Relaxed structures from a DFT study of MoO2Cl2 adsorbed on Si-terminated tetragonal MoSi2(112) precovered with 19.4 Mo per nm²

They can include metastable forms and reference structures, such as a clean host or a free molecule. Learned potentials proposed many of the starting structures, and made any amorphous part.

A slab (Cl2Mo49O2Si60), relaxed in rev-vdW-DF2 with the first 48 atoms held:
113
Lattice="12.8556 0 0 -3.222 9.6417 0 0 0 27.5" pbc="T T F"
Si 3.178 3.18 6
Si 9.606 3.18 6
Si -0.039 6.394 6
Si 6.389 6.394 6
Si 3.172 9.608 6
Si 9.6 9.608 6
Si 5.609 2.397 6.673
Si 12.036 2.397 6.673
Si 2.392 5.611 6.673
Si 8.82 5.611 6.673
Si -0.825 8.825 6.673
Si 5.603 8.825 6.673
Mo 1.581 1.583 7.321
Mo 8.009 1.583 7.321
Mo 4.793 4.797 7.321
Mo 11.22 4.797 7.321
Mo 1.576 8.011 7.321
Mo 8.004 8.011 7.321
Si 3.982 0.769 7.968
Si 10.41 0.769 7.968
Si 0.765 3.983 7.968
Si 7.193 3.983 7.968
Si 3.977 7.197 7.968
Si 10.404 7.197 7.968
Si 3.196 3.199 8.641
Si 9.624 3.199 8.641
Si -0.02 6.413 8.641
Si 6.407 6.413 8.641
Si 3.191 9.627 8.641
Si 9.619 9.627 8.641
Mo 5.597 2.385 9.289
Mo 12.024 2.385 9.289
Mo 2.38 5.599 9.289
Mo 8.808 5.599 9.289
Mo -0.836 8.813 9.289
Mo 5.591 8.813 9.289
Si 1.57 1.571 9.937
Si 7.997 1.571 9.937
Si 4.781 4.785 9.937
Si 11.209 4.785 9.937
Si 1.564 7.999 9.937
Si 7.992 7.999 9.937
Si 4 0.787 10.609
Si 10.428 0.787 10.609
Si 0.784 4.001 10.609
Si 7.212 4.001 10.609
Si 3.995 7.215 10.609
Si 10.423 7.215 10.609
Mo 3.182 3.186 11.272
Mo 9.617 3.195 11.269
Mo -0.027 6.405 11.258
Mo 6.399 6.39 11.277
Mo 3.185 9.63 11.287
Mo 9.598 9.609 11.282
Si 5.586 2.391 11.943
Si 12.024 2.372 11.909
Si 2.38 5.594 11.917
Si 8.799 5.593 11.929
Si -0.846 8.822 11.903
Si 5.586 8.796 11.93
Si 11.241 4.811 12.537
Si 1.59 8.024 12.525
Si 1.575 1.57 12.593
Si 8.026 1.604 12.577
Si 4.787 4.804 12.593
Si 8 8.004 12.59
Mo 3.987 0.794 13.203
Mo 10.405 0.801 13.198
Mo 0.796 3.987 13.206
Mo 7.223 3.983 13.247
Mo 3.98 7.22 13.211
Mo 10.428 7.218 13.231
Si 6.434 0.015 13.931
Si 9.663 3.231 13.915
Si -0.016 6.457 13.884
Si 3.166 3.166 13.964
Si 6.38 6.388 13.968
Si 9.565 9.573 13.999
Si -0.757 2.45 14.551
Si 2.377 5.649 14.629
Si 8.978 5.647 14.617
Si -0.802 8.848 14.57
Si 5.673 2.5 14.73
Si 5.572 8.776 14.653
Mo -1.437 4.837 15.112
Mo 1.593 8.126 15.069
Mo 1.561 1.514 15.227
Mo 4.708 4.842 15.168
Mo 7.952 7.976 15.191
Mo 8.081 1.657 15.261
Mo 10.548 0.835 15.879
Mo 4.104 0.866 15.998
Mo 0.936 3.924 16.058
Mo 7.385 4.277 16.053
Mo -2.269 7.218 16.09
Mo 3.87 7.307 16.115
Mo 0.632 6.341 16.56
Mo 0.103 0.012 16.715
Mo 6.525 0.198 16.695
Mo 3.425 3.207 16.665
Mo 6.254 6.519 16.756
Mo 9.714 4.464 16.964
Mo 11.919 2.5 17.124
Mo -0.552 8.781 17.109
Mo 5.939 8.983 17.281
Mo 5.973 2.824 17.393
Mo 2.933 5.455 17.457
Mo 8.713 6.646 17.528
Mo 8.542 2.035 17.855
O 10.311 3.027 18.245
O 6.737 1.197 18.38
Cl 7.195 3.773 19.372
Cl 9.347 0.227 19.473

A slab (Cl2Mo49O2Si60), relaxed in rev-vdW-DF2 with the first 48 atoms held:
113
Lattice="12.8556 0 0 -3.222 9.6417 0 0 0 27.5" pbc="T T F"
Si 3.178 3.18 6
Si 9.606 3.18 6
Si -0.039 6.394 6
Si 6.389 6.394 6
Si 3.172 9.608 6
Si 9.6 9.608 6
Si 5.609 2.397 6.673
Si 12.036 2.397 6.673
Si 2.392 5.611 6.673
Si 8.82 5.611 6.673
Si -0.825 8.825 6.673
Si 5.603 8.825 6.673
Mo 1.581 1.583 7.321
Mo 8.009 1.583 7.321
Mo 4.793 4.797 7.321
Mo 11.22 4.797 7.321
Mo 1.576 8.011 7.321
Mo 8.004 8.011 7.321
Si 3.982 0.769 7.968
Si 10.41 0.769 7.968
Si 0.765 3.983 7.968
Si 7.193 3.983 7.968
Si 3.977 7.197 7.968
Si 10.404 7.197 7.968
Si 3.196 3.199 8.641
Si 9.624 3.199 8.641
Si -0.02 6.413 8.641
Si 6.407 6.413 8.641
Si 3.191 9.627 8.641
Si 9.619 9.627 8.641
Mo 5.597 2.385 9.289
Mo 12.024 2.385 9.289
Mo 2.38 5.599 9.289
Mo 8.808 5.599 9.289
Mo -0.836 8.813 9.289
Mo 5.591 8.813 9.289
Si 1.57 1.571 9.937
Si 7.997 1.571 9.937
Si 4.781 4.785 9.937
Si 11.209 4.785 9.937
Si 1.564 7.999 9.937
Si 7.992 7.999 9.937
Si 4 0.787 10.609
Si 10.428 0.787 10.609
Si 0.784 4.001 10.609
Si 7.212 4.001 10.609
Si 3.995 7.215 10.609
Si 10.423 7.215 10.609
Mo -0.032 6.406 11.241
Mo 3.198 3.193 11.286
Mo 9.602 3.166 11.274
Mo 6.391 6.413 11.263
Mo 3.181 9.61 11.305
Mo 9.615 9.634 11.296
Si 8.805 5.59 11.848
Si 12.035 2.38 11.89
Si 2.379 5.621 11.907
Si 5.602 8.81 11.906
Si 5.59 2.358 11.961
Si -0.84 8.834 11.99
Si 4.832 4.823 12.547
Si 8.017 1.543 12.625
Si 1.584 1.596 12.644
Si 11.187 4.783 12.561
Si 1.536 8.031 12.591
Si 8.038 8.032 12.57
Mo 10.391 7.164 13.107
Mo 10.438 0.785 13.23
Mo 0.767 4.026 13.159
Mo 7.204 3.993 13.172
Mo 4.009 7.203 13.229
Mo 4.032 0.837 13.325
Si 3.168 3.33 13.832
Si -0.112 6.398 13.808
Si 6.421 6.44 13.935
Si 9.528 3.112 13.981
Si 3.198 9.502 13.973
Si -3.11 9.581 14.069
Si 8.786 5.721 14.334
Si 11.879 2.575 14.44
Si 5.748 2.521 14.634
Si 2.536 5.647 14.597
Si 5.752 8.803 14.575
Mo 1.39 7.924 15.142
Mo 1.329 2.091 15.215
Mo 11.011 4.801 15.217
Mo 4.91 4.944 15.192
Mo 8.101 7.977 15.217
Mo 8.034 1.422 15.321
Si 2.973 0.204 15.537
Mo -1.406 7.612 15.647
Mo 7.788 3.977 15.93
Mo 10.701 0.744 16.028
Mo 0.622 5.242 16.116
Mo 4.011 7.643 16.081
Mo 3.724 2.567 16.198
Mo 5.534 0.493 16.325
Mo 0.565 0.002 16.613
Mo 6.63 6.285 16.706
Mo 9.456 6.168 16.791
Mo -0.404 2.841 16.863
Mo 3.114 4.907 17.048
Mo 9.93 3.038 17.095
Mo 5.978 8.739 17.162
Mo 5.962 3.044 17.283
Mo 1.948 7.146 17.598
Mo 0.248 8.801 17.722
Mo -0.875 6.536 17.824
Mo 8.415 4.991 18.688
O 10.045 6.155 18.707
O 9.356 3.357 18.886
Cl 6.787 7.091 19.086
Cl 6.347 3.697 19.531

A slab (Cl2Mo49O2Si60), relaxed in rev-vdW-DF2 with the first 48 atoms held:
113
Lattice="12.8556 0 0 -3.222 9.6417 0 0 0 27.5" pbc="T T F"
Si 3.178 3.18 6
Si 9.606 3.18 6
Si -0.039 6.394 6
Si 6.389 6.394 6
Si 3.172 9.608 6
Si 9.6 9.608 6
Si 5.609 2.397 6.673
Si 12.036 2.397 6.673
Si 2.392 5.611 6.673
Si 8.82 5.611 6.673
Si -0.825 8.825 6.673
Si 5.603 8.825 6.673
Mo 1.581 1.583 7.321
Mo 8.009 1.583 7.321
Mo 4.793 4.797 7.321
Mo 11.22 4.797 7.321
Mo 1.576 8.011 7.321
Mo 8.004 8.011 7.321
Si 3.982 0.769 7.968
Si 10.41 0.769 7.968
Si 0.765 3.983 7.968
Si 7.193 3.983 7.968
Si 3.977 7.197 7.968
Si 10.404 7.197 7.968
Si 3.196 3.199 8.641
Si 9.624 3.199 8.641
Si -0.02 6.413 8.641
Si 6.407 6.413 8.641
Si 3.191 9.627 8.641
Si 9.619 9.627 8.641
Mo 5.597 2.385 9.289
Mo 12.024 2.385 9.289
Mo 2.38 5.599 9.289
Mo 8.808 5.599 9.289
Mo -0.836 8.813 9.289
Mo 5.591 8.813 9.289
Si 1.57 1.571 9.937
Si 7.997 1.571 9.937
Si 4.781 4.785 9.937
Si 11.209 4.785 9.937
Si 1.564 7.999 9.937
Si 7.992 7.999 9.937
Si 4 0.787 10.609
Si 10.428 0.787 10.609
Si 0.784 4.001 10.609
Si 7.212 4.001 10.609
Si 3.995 7.215 10.609
Si 10.423 7.215 10.609
Mo 6.397 6.401 11.248
Mo 3.193 3.182 11.296
Mo 9.607 3.186 11.263
Mo -0.03 6.399 11.269
Mo 3.18 9.614 11.292
Mo 9.608 9.63 11.275
Si 5.608 2.373 11.925
Si 12.016 2.39 11.932
Si 2.369 5.582 11.939
Si 8.802 5.595 11.922
Si -0.84 8.808 11.922
Si 5.581 8.806 11.91
Si 11.22 4.811 12.546
Si 8.026 8.023 12.5
Si 1.58 1.603 12.602
Si 8.019 1.577 12.604
Si 4.813 4.791 12.571
Si 1.588 7.992 12.588
Mo 3.997 0.779 13.198
Mo 10.427 0.798 13.216
Mo 0.79 4.002 13.238
Mo 7.229 4.004 13.24
Mo 3.998 7.187 13.189
Mo 10.416 7.229 13.199
Si -0.022 6.399 13.949
Si 6.411 6.433 13.864
Si 0.003 0.004 13.951
Si 3.236 3.171 13.987
Si 9.596 3.2 13.961
Si 3.165 9.578 13.986
Si 5.787 2.478 14.617
Si 12.01 2.459 14.649
Si 8.773 5.68 14.621
Si -0.786 8.848 14.618
Si 5.633 8.856 14.555
Si 2.435 5.529 14.703
Mo 7.997 8.091 15.035
Mo 11.165 4.891 15.094
Mo 8.096 1.528 15.244
Mo 1.546 1.653 15.239
Mo 4.978 4.8 15.195
Mo 1.591 7.958 15.205
Mo 4.093 0.999 15.862
Mo 4.149 7.189 15.909
Mo 10.531 0.74 16.067
Mo 0.655 4.13 16.144
Mo 10.405 7.32 16.068
Mo 7.571 4.027 16.223
Mo 6.544 0.041 16.61
Mo 0.08 0.018 16.724
Mo 10.296 3.081 16.716
Mo 3.13 3.619 16.716
Mo -0.049 6.567 16.754
Mo 7.599 6.434 16.936
Mo -0.564 9.084 17.136
Mo 5.649 2.619 17.163
Mo 5.707 8.658 17.152
Mo 2.276 6.124 17.365
Mo -0.267 2.229 17.483
Mo 9.834 5.514 17.537
Mo 5.132 5.431 17.782
O 4.378 3.648 18.341
O 6.225 7.056 18.316
Cl 8.553 3.268 18.51
Cl 3.325 6.258 19.484

A slab (Cl2Mo49O2Si60), relaxed in rev-vdW-DF2 with the first 48 atoms held:
113
Lattice="12.8556 0 0 -3.222 9.6417 0 0 0 27.5" pbc="T T F"
Si 3.178 3.18 6
Si 9.606 3.18 6
Si -0.039 6.394 6
Si 6.389 6.394 6
Si 3.172 9.608 6
Si 9.6 9.608 6
Si 5.609 2.397 6.673
Si 12.036 2.397 6.673
Si 2.392 5.611 6.673
Si 8.82 5.611 6.673
Si -0.825 8.825 6.673
Si 5.603 8.825 6.673
Mo 1.581 1.583 7.321
Mo 8.009 1.583 7.321
Mo 4.793 4.797 7.321
Mo 11.22 4.797 7.321
Mo 1.576 8.011 7.321
Mo 8.004 8.011 7.321
Si 3.982 0.769 7.968
Si 10.41 0.769 7.968
Si 0.765 3.983 7.968
Si 7.193 3.983 7.968
Si 3.977 7.197 7.968
Si 10.404 7.197 7.968
Si 3.196 3.199 8.641
Si 9.624 3.199 8.641
Si -0.02 6.413 8.641
Si 6.407 6.413 8.641
Si 3.191 9.627 8.641
Si 9.619 9.627 8.641
Mo 5.597 2.385 9.289
Mo 12.024 2.385 9.289
Mo 2.38 5.599 9.289
Mo 8.808 5.599 9.289
Mo -0.836 8.813 9.289
Mo 5.591 8.813 9.289
Si 1.57 1.571 9.937
Si 7.997 1.571 9.937
Si 4.781 4.785 9.937
Si 11.209 4.785 9.937
Si 1.564 7.999 9.937
Si 7.992 7.999 9.937
Si 4 0.787 10.609
Si 10.428 0.787 10.609
Si 0.784 4.001 10.609
Si 7.212 4.001 10.609
Si 3.995 7.215 10.609
Si 10.423 7.215 10.609
Mo 3.198 3.187 11.271
Mo 9.618 3.186 11.27
Mo -0.029 6.403 11.283
Mo 6.394 6.416 11.253
Mo 3.174 9.607 11.258
Mo 9.614 9.63 11.323
Si 5.606 2.375 11.88
Si 2.376 5.588 11.939
Si 8.803 5.613 11.902
Si -0.832 8.815 11.911
Si 5.591 8.824 11.91
Si 12.015 2.377 11.995
Si 8.018 1.576 12.527
Si 4.83 4.804 12.547
Si 1.594 1.603 12.624
Si 11.22 4.806 12.579
Si 1.588 7.99 12.576
Si 7.995 8.038 12.579
Mo 4.006 0.788 13.2
Mo 0.801 3.971 13.202
Mo 7.217 4.002 13.153
Mo 3.98 7.215 13.189
Mo 10.411 7.225 13.179
Mo 10.404 0.77 13.282
Si 3.274 3.218 13.876
Si 9.598 3.236 13.879
Si 6.393 6.438 13.88
Si -0.046 6.378 13.952
Si 3.098 9.541 13.999
Si -3.204 9.605 13.985
Si 5.684 2.414 14.468
Si 5.486 8.906 14.516
Si 8.761 5.748 14.575
Si -0.707 8.809 14.554
Si 2.771 5.655 14.721
Si -0.457 2.675 14.946
Mo 7.946 1.54 15.075
Mo 11.132 4.896 15.142
Mo 5.069 4.734 15.167
Mo 7.776 8.14 15.239
Mo 1.873 1.705 15.253
Mo 1.614 7.835 15.296
Mo 4.331 0.723 15.967
Mo 7.667 3.927 15.967
Mo 0.882 4.826 16.018
Mo 10.253 7.454 15.959
Mo 4.663 7.135 16.087
Mo 10.225 2.395 16.247
Mo 12.312 0.591 16.4
Mo 3.214 3.566 16.484
Mo 3.74 9.435 16.71
Mo 7.281 6.175 16.787
Mo 5.647 2.529 17
Mo -0.901 9.091 17.013
Mo 6.396 9.475 17.059
Mo 2.378 6.618 17.267
Mo -0.821 3.604 17.455
Mo -0.644 6.612 17.455
Mo 9.915 5.17 17.589
Mo 8.309 2.112 17.759
Mo 9.257 7.79 18.188
O 8.233 6.112 18.522
Cl 0.684 0.427 18.593
O -2.071 6.487 18.897
Cl 7.21 8.934 19.234

A slab (Cl2Mo49O2Si60), relaxed in rev-vdW-DF2 with the first 48 atoms held:
113
Lattice="12.8556 0 0 -3.222 9.6417 0 0 0 27.5" pbc="T T F"
Si 3.178 3.18 6
Si 9.606 3.18 6
Si -0.039 6.394 6
Si 6.389 6.394 6
Si 3.172 9.608 6
Si 9.6 9.608 6
Si 5.609 2.397 6.673
Si 12.036 2.397 6.673
Si 2.392 5.611 6.673
Si 8.82 5.611 6.673
Si -0.825 8.825 6.673
Si 5.603 8.825 6.673
Mo 1.581 1.583 7.321
Mo 8.009 1.583 7.321
Mo 4.793 4.797 7.321
Mo 11.22 4.797 7.321
Mo 1.576 8.011 7.321
Mo 8.004 8.011 7.321
Si 3.982 0.769 7.968
Si 10.41 0.769 7.968
Si 0.765 3.983 7.968
Si 7.193 3.983 7.968
Si 3.977 7.197 7.968
Si 10.404 7.197 7.968
Si 3.196 3.199 8.641
Si 9.624 3.199 8.641
Si -0.02 6.413 8.641
Si 6.407 6.413 8.641
Si 3.191 9.627 8.641
Si 9.619 9.627 8.641
Mo 5.597 2.385 9.289
Mo 12.024 2.385 9.289
Mo 2.38 5.599 9.289
Mo 8.808 5.599 9.289
Mo -0.836 8.813 9.289
Mo 5.591 8.813 9.289
Si 1.57 1.571 9.937
Si 7.997 1.571 9.937
Si 4.781 4.785 9.937
Si 11.209 4.785 9.937
Si 1.564 7.999 9.937
Si 7.992 7.999 9.937
Si 4 0.787 10.609
Si 10.428 0.787 10.609
Si 0.784 4.001 10.609
Si 7.212 4.001 10.609
Si 3.995 7.215 10.609
Si 10.423 7.215 10.609
Mo 3.183 3.189 11.277
Mo 9.615 3.184 11.292
Mo -0.035 6.395 11.279
Mo 6.399 6.409 11.295
Mo 3.178 9.613 11.285
Mo 9.609 9.615 11.278
Si 5.598 2.384 11.906
Si 12.02 2.387 11.904
Si 2.384 5.598 11.904
Si 8.815 5.602 11.902
Si -0.826 8.815 11.889
Si 5.584 8.818 11.913
Si 1.586 1.585 12.573
Si 8.003 1.584 12.605
Si 4.79 4.799 12.588
Si 11.222 4.786 12.603
Si 1.577 8.003 12.576
Si 8.006 8.016 12.589
Mo 4.001 0.793 13.193
Mo 10.43 0.788 13.198
Mo 0.794 4.001 13.207
Mo 7.218 4.012 13.178
Mo -2.413 7.226 13.188
Mo 3.991 7.217 13.194
Si 3.194 3.179 13.99
Si 9.591 3.174 14.034
Si -0.061 6.358 13.989
Si 6.408 6.388 13.993
Si 3.157 9.599 14.027
Si 9.599 9.62 13.951
Si -0.741 2.447 14.548
Si -0.787 8.902 14.522
Si 5.675 2.468 14.558
Si 2.428 5.679 14.57
Si 8.962 5.721 14.588
Si 5.678 8.873 14.598
Mo 1.595 1.594 15.194
Mo 7.979 1.57 15.212
Mo 4.773 4.8 15.188
Mo 1.516 7.989 15.188
Mo 8.04 8.035 15.219
Mo 11.236 4.73 15.271
Mo 4.082 0.859 15.944
Mo 10.531 0.896 15.935
Mo 7.339 4.237 15.87
Mo -2.222 7.302 15.93
Mo 4.044 7.364 15.921
Mo 0.948 4.104 15.971
Mo 0.143 0.134 16.632
Mo 0.27 6.412 16.734
Mo 6.423 6.729 16.732
Mo 6.347 0.028 16.793
Mo 3.393 3.194 16.751
Mo 9.698 3.296 16.88
Mo -0.67 2.621 17.141
Mo 5.864 2.522 17.217
Mo 2.844 5.719 17.223
Mo 9.042 5.92 17.19
Mo -0.611 8.919 17.158
Mo 5.716 9.255 17.214
Mo 7.188 4.374 18.359
O 7.339 6.377 18.451
O 9.164 4.23 18.557
Cl 4.539 4.417 18.823
Cl 7.437 0.864 18.884
